Relaxed surfaces of LiCoP2O7 (C2)

Miller indices refer to the conventional cell with roughly a = 6.5 Å, b = 8.1 Å, c = 4.5 Å, beta = 104.0°. A slab's termination, or an adsorbate's site, needn't be the most stable one. Unless it was free, the lattice is the bulk crystal's, which may come from another functional.

A (20-1) slab (6 Co, 6 Li, 42 O and 12 P atoms), relaxed in r2SCAN+U with the first 24 atoms held:
66
Lattice="8.1162 0 0 0 9.8265 0 0 0 22.6356" pbc="T T F"
O 4.632 3.697 8.639
O 0.574 8.61 8.639
O 1.143 1.956 9.171
O 5.201 6.869 9.171
O 6.802 1.878 9.8
O 2.744 6.791 9.8
P 0.012 2.545 10.035
O 7.986 4.06 9.975
P 4.07 7.458 10.035
O 3.928 8.973 9.975
Li 2.395 0.505 10.068
Co 5.402 0.505 10.068
P 4.07 3.379 10.101
Co 1.343 5.419 10.068
Li 6.453 5.419 10.068
P 0.012 8.293 10.101
O 3.928 1.864 10.161
O 7.986 6.777 10.161
O 2.744 4.046 10.335
O 6.802 8.959 10.335
O 5.201 3.968 10.964
O 1.143 8.881 10.964
O 0.574 2.227 11.497
O 4.632 7.141 11.497
O 0.712 5.372 5.854
O 5.203 3.052 6.31
O 1.167 8.188 6.265
Li 2.157 6.576 6.422
O 4.195 5.364 6.823
O 0.041 0.543 6.926
Li 6.571 1.949 7.029
O 2.78 3.223 6.957
O 4.076 8.157 7.002
O 6.843 8.155 6.958
O 0.004 3.278 7.093
P 4.208 3.832 7.081
P 0.155 4.821 7.133
P 0.125 8.821 7.101
Co 1.429 1.975 7.31
Co 5.621 6.733 7.303
O 2.755 0.436 7.594
O 6.906 5.372 7.587
P 4.037 9.533 7.561
O 5.283 0.433 7.902
O 1.238 5.304 8.179
O 1.238 5.529 11.958
O 5.282 0.578 12.235
O 6.903 5.468 12.537
O 2.755 0.574 12.55
P 4.037 1.305 12.58
Co 5.622 4.105 12.833
Co 1.429 8.859 12.825
P 0.125 2.016 13.036
P 0.151 6.014 12.998
O 0.004 7.559 13.035
O 4.076 2.682 13.134
P 4.21 7.005 13.055
Li 6.572 8.892 13.099
O 0.041 0.468 13.21
O 6.842 2.682 13.177
O 2.781 7.612 13.179
O 4.199 5.473 13.315
Li 2.15 4.265 13.717
O 5.206 7.785 13.826
O 1.166 2.651 13.871
O 0.698 5.464 14.281

A (20-1) slab with H added as an adsorbate (6 Co, 1 H, 6 Li, 42 O and 12 P atoms, net moment 1 μB), relaxed in r2SCAN+U with the first 21 atoms held:
67
Lattice="8.1162 0 0 0 9.8265 0 0 0 22.6356" pbc="T T F"
O 0.712 5.372 5.854
O 5.203 3.052 6.31
O 1.167 8.188 6.266
Li 2.157 6.576 6.423
O 4.195 5.364 6.823
O 0.041 0.543 6.926
Li 6.571 1.949 7.029
O 2.78 3.223 6.958
O 4.076 8.157 7.002
O 6.843 8.155 6.958
O 0.004 3.278 7.094
P 4.208 3.832 7.081
P 0.155 4.821 7.134
P 0.125 8.821 7.101
Co 1.429 1.975 7.311
Co 5.621 6.733 7.303
O 2.755 0.436 7.594
O 6.906 5.372 7.587
P 4.037 9.533 7.562
O 5.283 0.433 7.902
O 1.238 5.304 8.179
O 0.556 8.715 8.637
O 4.564 3.626 8.65
O 1.224 1.97 9.232
O 5.219 6.81 9.213
O 6.84 1.986 9.515
O 3.958 8.987 9.55
O 2.731 6.816 9.689
P 4.043 7.468 9.947
Li 2.338 0.477 10.039
Co 5.67 0.488 9.955
P 0.022 2.559 10.005
Co 1.362 5.449 10.047
P 4.108 3.613 10.137
O 8.05 4.068 10.087
O 8.049 6.792 10.091
P 0.086 8.297 10.075
O 2.718 4.083 10.363
Li 6.563 5.535 10.353
O 4.067 2.037 10.513
O 6.902 8.919 10.48
O 5.208 4.265 10.912
O 1.262 8.896 10.875
O 0.363 2 11.452
O 4.447 7.439 11.459
O 1.292 5.659 11.939
O 5.353 0.617 12.017
P 4.124 1.48 12.127
O 2.818 0.722 12.247
O 6.92 5.603 12.479
Co 1.519 8.969 12.752
Co 5.587 4.204 12.929
P 0.149 6.141 12.943
Li 6.564 8.973 12.925
P 0.109 2.003 13.018
O 4.154 2.698 13.016
O 0.056 7.686 12.965
P 4.19 7.18 13.057
O 4.065 5.675 13.263
O 2.812 7.856 13.345
O 0.193 0.515 13.371
O 7.006 2.758 13.382
H 2.185 2.222 13.472
Li 2.329 4.734 13.495
O 1.374 2.745 13.62
O 5.286 7.886 13.748
O 0.711 5.57 14.222

A (20-1) slab with H added as an adsorbate (6 Co, 1 H, 6 Li, 42 O and 12 P atoms, net moment 3 μB), relaxed in r2SCAN+U with the first 21 atoms held:
67
Lattice="8.1162 0 0 0 9.8265 0 0 0 22.6356" pbc="T T F"
O 0.712 5.372 5.854
O 5.203 3.052 6.31
O 1.167 8.188 6.266
Li 2.157 6.576 6.423
O 4.195 5.364 6.823
O 0.041 0.543 6.926
Li 6.571 1.949 7.029
O 2.78 3.223 6.958
O 4.076 8.157 7.002
O 6.843 8.155 6.958
O 0.004 3.278 7.094
P 4.208 3.832 7.081
P 0.155 4.821 7.134
P 0.125 8.821 7.101
Co 1.429 1.975 7.311
Co 5.621 6.733 7.303
O 2.755 0.436 7.594
O 6.906 5.372 7.587
P 4.037 9.533 7.562
O 5.283 0.433 7.902
O 1.238 5.304 8.179
O 4.571 3.649 8.663
O 0.541 8.73 8.66
O 1.227 1.94 9.221
O 5.214 6.802 9.187
O 6.834 1.926 9.501
O 3.98 8.993 9.549
Li 2.186 0.261 9.688
O 2.734 6.849 9.725
Li 6.612 5.383 9.758
Co 5.623 0.457 9.886
P 4.062 7.466 9.95
P 0.01 2.505 9.995
Co 1.378 5.437 10.049
O 8.055 4.006 10.105
O 8.007 6.769 10.098
P 0.044 8.267 10.1
P 4.149 3.63 10.163
O 2.791 4.145 10.445
O 4.062 2.062 10.535
O 6.885 8.919 10.518
O 5.309 4.272 10.885
O 1.241 8.865 10.897
O 0.346 1.899 11.427
O 4.516 7.431 11.442
O 5.399 0.631 11.968
O 1.232 5.617 12.018
P 4.188 1.509 12.124
O 2.894 0.787 12.437
Co 1.54 8.975 12.759
Co 5.669 4.218 12.869
O 6.956 5.498 12.906
Li 6.571 8.969 12.852
P 0.113 1.968 12.986
O 4.307 2.775 12.97
P 4.224 7.169 13.029
O 0.068 7.655 13.034
P 0.26 6.129 13.112
O 4.122 5.656 13.208
O 7.012 2.738 13.343
O 2.832 7.821 13.294
O 0.199 0.489 13.381
H 2.156 2.117 13.409
Li 2.322 4.698 13.456
O 1.387 2.711 13.562
O 5.301 7.889 13.733
O 0.81 5.615 14.415
